Relaxed structures: La7Pt2Te2

In La7Pt2Te2, one La atom in 21 (3-fold site) was replaced by K, Sr or Zr. All runs used one cell of 33 atoms, in which the atoms and the lattice relaxed.

La7Pt2Te2 (Imm2), relaxed in r2SCAN:
{"group": "Imm2", "cell": {"a": 4.151, "b": 16.768, "c": 10.152}, "sites": [["La", "2a", 0, 0, 0.9972], ["La", "4d", 0, 0.1283, 0.4089], ["La", "4d", 0, 0.3179, 0.6051], ["La", "4d", 0, 0.3548, 0.2573], ["Pt", "4d", 0, 0.2406, 0.9136], ["Te", "2a", 0, 0, 0.6632], ["Te", "2b", 0, 0.5, 0.755]]}

La7Pt2Te2 (Imm2), relaxed in PBEsol:
{"group": "Imm2", "cell": {"a": 4.066, "b": 16.505, "c": 9.94}, "sites": [["La", "2a", 0, 0, 0.9939], ["La", "4d", 0, 0.1281, 0.41], ["La", "4d", 0, 0.3194, 0.6087], ["La", "4d", 0, 0.3543, 0.2517], ["Pt", "4d", 0, 0.2382, 0.9162], ["Te", "2a", 0, 0, 0.6627], ["Te", "2b", 0, 0.5, 0.7553]]}

La7Pt2Te2 (Imm2), relaxed in HSE06:
{"group": "Imm2", "cell": {"a": 4.14, "b": 16.765, "c": 10.162}, "sites": [["La", "2a", 0, 0, 0.9965], ["La", "4d", 0, 0.1271, 0.4082], ["La", "4d", 0, 0.3173, 0.6057], ["La", "4d", 0, 0.3558, 0.2582], ["Pt", "4d", 0, 0.2398, 0.9145], ["Te", "2a", 0, 0, 0.6623], ["Te", "2b", 0, 0.5, 0.7531]]}

La7Pt2Te2 (Imm2), relaxed in HISS:
{"group": "Imm2", "cell": {"a": 4.155, "b": 16.794, "c": 10.21}, "sites": [["La", "2a", 0, 0, 0.0027], ["La", "4d", 0, 0.1267, 0.5922], ["La", "4d", 0, 0.3165, 0.3948], ["La", "4d", 0, 0.3563, 0.7408], ["Pt", "4d", 0, 0.2403, 0.0858], ["Te", "2a", 0, 0, 0.3377], ["Te", "2b", 0, 0.5, 0.2474]]}

K substituting for La (3-fold site) in La7Pt2Te2 (Imm2), 1 in 21, relaxed in r2SCAN:
{"group": "Imm2", "cell": {"a": 12.488, "b": 16.747, "c": 10.22}, "sites": [["K", "2a", 0, 0, 0.996], ["La", "4c", 0.157, 0.5, 0.4951], ["La", "4d", 0, 0.1288, 0.411], ["La", "4d", 0, 0.3156, 0.5958], ["La", "4d", 0, 0.3545, 0.2461], ["La", "8e", 0.1601, 0.1477, 0.7598], ["La", "8e", 0.165, 0.3717, 0.9082], ["La", "8e", 0.1777, 0.1819, 0.109], ["Pt", "4d", 0, 0.246, 0.9554], ["Pt", "8e", 0.1673, 0.2588, 0.3973], ["Te", "2a", 0, 0, 0.6539], ["Te", "2b", 0, 0.5, 0.7547], ["Te", "4c", 0.1707, 0, 0.2573], ["Te", "4c", 0.1722, 0.5, 0.1662]]}

K substituting for La (3-fold site) in La7Pt2Te2 (Imm2), 1 in 21, relaxed in PBEsol:
{"group": "Imm2", "cell": {"a": 12.2, "b": 16.492, "c": 10.026}, "sites": [["K", "2a", 0, 0, 0.9904], ["La", "4c", 0.1586, 0.5, 0.4943], ["La", "4d", 0, 0.1297, 0.4087], ["La", "4d", 0, 0.3186, 0.606], ["La", "4d", 0, 0.3553, 0.2496], ["La", "8e", 0.1638, 0.1477, 0.7503], ["La", "8e", 0.1649, 0.3719, 0.9126], ["La", "8e", 0.1715, 0.1813, 0.1102], ["Pt", "4d", 0, 0.2386, 0.9262], ["Pt", "8e", 0.1676, 0.2614, 0.4116], ["Te", "2a", 0, 0, 0.6499], ["Te", "2b", 0, 0.5, 0.7569], ["Te", "4c", 0.1703, 0.5, 0.1667], ["Te", "4c", 0.1715, 0, 0.2583]]}

K substituting for La (3-fold site) in La7Pt2Te2 (Imm2), 1 in 21, relaxed in HSE06:
{"group": "Imm2", "cell": {"a": 12.414, "b": 16.745, "c": 10.265}, "sites": [["K", "2a", 0, 0, 0.9934], ["La", "4c", 0.1564, 0.5, 0.4949], ["La", "4d", 0, 0.1278, 0.4097], ["La", "4d", 0, 0.3157, 0.5985], ["La", "4d", 0, 0.3561, 0.2511], ["La", "8e", 0.1624, 0.1467, 0.7581], ["La", "8e", 0.1651, 0.3726, 0.9095], ["La", "8e", 0.1737, 0.1831, 0.1091], ["Pt", "4d", 0, 0.2427, 0.9405], ["Pt", "8e", 0.1677, 0.2598, 0.4047], ["Te", "2a", 0, 0, 0.6492], ["Te", "2b", 0, 0.5, 0.7534], ["Te", "4c", 0.1714, 0.5, 0.166], ["Te", "4c", 0.1715, 0, 0.2564]]}

K substituting for La (3-fold site) in La7Pt2Te2 (Imm2), 1 in 21, relaxed in HISS:
{"group": "Imm2", "cell": {"a": 12.456, "b": 16.772, "c": 10.31}, "sites": [["K", "2a", 0, 0, 0.0058], ["La", "4c", 0.1562, 0.5, 0.5045], ["La", "4d", 0, 0.1272, 0.5897], ["La", "4d", 0, 0.3151, 0.4031], ["La", "4d", 0, 0.3561, 0.7489], ["La", "8e", 0.1623, 0.1463, 0.2408], ["La", "8e", 0.1656, 0.3729, 0.0913], ["La", "8e", 0.1736, 0.1835, 0.8912], ["Pt", "4d", 0, 0.2443, 0.0561], ["Pt", "8e", 0.1677, 0.2593, 0.5966], ["Te", "2a", 0, 0, 0.3498], ["Te", "2b", 0, 0.5, 0.2471], ["Te", "4c", 0.1711, 0.5, 0.8345], ["Te", "4c", 0.1712, 0, 0.7444]]}

Sr substituting for La (3-fold site) in La7Pt2Te2 (Imm2), 1 in 21, relaxed in r2SCAN:
{"group": "Imm2", "cell": {"a": 12.491, "b": 16.742, "c": 10.198}, "sites": [["La", "4c", 0.1617, 0.5, 0.5045], ["La", "4d", 0, 0.1285, 0.5912], ["La", "4d", 0, 0.3155, 0.4012], ["La", "4d", 0, 0.355, 0.7504], ["La", "8e", 0.1622, 0.1464, 0.2395], ["La", "8e", 0.1642, 0.3715, 0.0914], ["La", "8e", 0.177, 0.1828, 0.8918], ["Pt", "4d", 0, 0.2412, 0.0562], ["Pt", "8e", 0.1666, 0.2589, 0.5987], ["Sr", "2a", 0, 0, 0.0033], ["Te", "2a", 0, 0, 0.3435], ["Te", "2b", 0, 0.5, 0.2463], ["Te", "4c", 0.1693, 0, 0.7436], ["Te", "4c", 0.1705, 0.5, 0.8358]]}

Sr substituting for La (3-fold site) in La7Pt2Te2 (Imm2), 1 in 21, relaxed in PBEsol:
{"group": "Imm2", "cell": {"a": 12.22, "b": 16.49, "c": 9.992}, "sites": [["La", "4c", 0.1622, 0.5, 0.5062], ["La", "4d", 0, 0.1288, 0.5918], ["La", "4d", 0, 0.3184, 0.3927], ["La", "4d", 0, 0.3548, 0.7494], ["La", "8e", 0.1645, 0.3716, 0.0886], ["La", "8e", 0.1658, 0.1464, 0.2482], ["La", "8e", 0.1712, 0.1818, 0.8901], ["Pt", "4d", 0, 0.2357, 0.0773], ["Pt", "8e", 0.1668, 0.2613, 0.5867], ["Sr", "2a", 0, 0, 0.0081], ["Te", "2a", 0, 0, 0.3454], ["Te", "2b", 0, 0.5, 0.2444], ["Te", "4c", 0.1683, 0.5, 0.836], ["Te", "4c", 0.1698, 0, 0.7428]]}

Sr substituting for La (3-fold site) in La7Pt2Te2 (Imm2), 1 in 21, relaxed in HSE06:
{"group": "Imm2", "cell": {"a": 12.43, "b": 16.744, "c": 10.232}, "sites": [["La", "4c", 0.1613, 0.5, 0.4958], ["La", "4d", 0, 0.1275, 0.4074], ["La", "4d", 0, 0.316, 0.6024], ["La", "4d", 0, 0.3562, 0.2556], ["La", "8e", 0.1646, 0.3726, 0.9092], ["La", "8e", 0.1651, 0.1449, 0.7591], ["La", "8e", 0.1724, 0.1839, 0.1076], ["Pt", "4d", 0, 0.2379, 0.9269], ["Pt", "8e", 0.1669, 0.2594, 0.4094], ["Sr", "2a", 0, 0, 0.994], ["Te", "2a", 0, 0, 0.6527], ["Te", "2b", 0, 0.5, 0.753], ["Te", "4c", 0.1687, 0.5, 0.1635], ["Te", "4c", 0.1698, 0, 0.2554]]}

Sr substituting for La (3-fold site) in La7Pt2Te2 (Imm2), 1 in 21, relaxed in HISS:
{"group": "Imm2", "cell": {"a": 12.473, "b": 16.776, "c": 10.278}, "sites": [["La", "4c", 0.1612, 0.5, 0.5032], ["La", "4d", 0, 0.127, 0.5922], ["La", "4d", 0, 0.3151, 0.399], ["La", "4d", 0, 0.3567, 0.7442], ["La", "8e", 0.1648, 0.1443, 0.2398], ["La", "8e", 0.165, 0.373, 0.0914], ["La", "8e", 0.1724, 0.1846, 0.8928], ["Pt", "4d", 0, 0.2392, 0.0709], ["Pt", "8e", 0.167, 0.2589, 0.5917], ["Sr", "2a", 0, 0, 0.0051], ["Te", "2a", 0, 0, 0.347], ["Te", "2b", 0, 0.5, 0.2474], ["Te", "4c", 0.1687, 0.5, 0.8367], ["Te", "4c", 0.1694, 0, 0.7452]]}

Zr substituting for La (3-fold site) in La7Pt2Te2 (Imm2), 1 in 21, relaxed in r2SCAN:
{"group": "Imm2", "cell": {"a": 12.379, "b": 16.843, "c": 10.043}, "sites": [["La", "4c", 0.175, 0.5, 0.4956], ["La", "4d", 0, 0.127, 0.4143], ["La", "4d", 0, 0.3165, 0.5981], ["La", "4d", 0, 0.3561, 0.2494], ["La", "8e", 0.1583, 0.1455, 0.7667], ["La", "8e", 0.1676, 0.1806, 0.106], ["La", "8e", 0.1695, 0.3753, 0.9044], ["Pt", "4d", 0, 0.2578, 0.9435], ["Pt", "8e", 0.1663, 0.2584, 0.4], ["Te", "2a", 0, 0, 0.6823], ["Te", "2b", 0, 0.5, 0.7475], ["Te", "4c", 0.1564, 0, 0.2442], ["Te", "4c", 0.1722, 0.5, 0.1635], ["Zr", "2a", 0, 0, 0.9995]]}

Zr substituting for La (3-fold site) in La7Pt2Te2 (Imm2), 1 in 21, relaxed in PBEsol:
{"group": "Imm2", "cell": {"a": 12.143, "b": 16.6, "c": 9.81}, "sites": [["La", "4c", 0.1729, 0.5, 0.4936], ["La", "4d", 0, 0.1265, 0.4151], ["La", "4d", 0, 0.3203, 0.6075], ["La", "4d", 0, 0.3549, 0.2512], ["La", "8e", 0.1613, 0.1795, 0.1076], ["La", "8e", 0.165, 0.1451, 0.7563], ["La", "8e", 0.1706, 0.3742, 0.9064], ["Pt", "4d", 0, 0.2477, 0.9126], ["Pt", "8e", 0.1663, 0.2607, 0.4152], ["Te", "2a", 0, 0, 0.6869], ["Te", "2b", 0, 0.5, 0.7518], ["Te", "4c", 0.1571, 0, 0.2458], ["Te", "4c", 0.1677, 0.5, 0.162], ["Zr", "2a", 0, 0, 0.9992]]}

Zr substituting for La (3-fold site) in La7Pt2Te2 (Imm2), 1 in 21, relaxed in HSE06:
{"group": "Imm2", "cell": {"a": 12.351, "b": 16.785, "c": 10.072}, "sites": [["La", "4c", 0.1745, 0.5, 0.5038], ["La", "4d", 0, 0.126, 0.5893], ["La", "4d", 0, 0.3173, 0.3974], ["La", "4d", 0, 0.3575, 0.7434], ["La", "8e", 0.1624, 0.143, 0.2346], ["La", "8e", 0.1641, 0.1817, 0.8933], ["La", "8e", 0.1686, 0.3749, 0.0948], ["Pt", "4d", 0, 0.2493, 0.0801], ["Pt", "8e", 0.1666, 0.2603, 0.5908], ["Te", "2a", 0, 0, 0.3209], ["Te", "2b", 0, 0.5, 0.2521], ["Te", "4c", 0.1574, 0, 0.7567], ["Te", "4c", 0.1695, 0.5, 0.8383], ["Zr", "2a", 0, 0, 0.9997]]}

Zr substituting for La (3-fold site) in La7Pt2Te2 (Imm2), 1 in 21, relaxed in HISS:
{"group": "Imm2", "cell": {"a": 12.388, "b": 16.79, "c": 10.128}, "sites": [["La", "4c", 0.1751, 0.5, 0.5028], ["La", "4d", 0, 0.1259, 0.5905], ["La", "4d", 0, 0.3167, 0.398], ["La", "4d", 0, 0.3582, 0.7422], ["La", "8e", 0.1621, 0.1421, 0.233], ["La", "8e", 0.1641, 0.1823, 0.8934], ["La", "8e", 0.1683, 0.3749, 0.0952], ["Pt", "4d", 0, 0.2495, 0.0804], ["Pt", "8e", 0.1668, 0.2603, 0.5912], ["Te", "2a", 0, 0, 0.3246], ["Te", "2b", 0, 0.5, 0.2526], ["Te", "4c", 0.1577, 0, 0.7566], ["Te", "4c", 0.1697, 0.5, 0.8387], ["Zr", "2a", 0, 0, 0.9979]]}
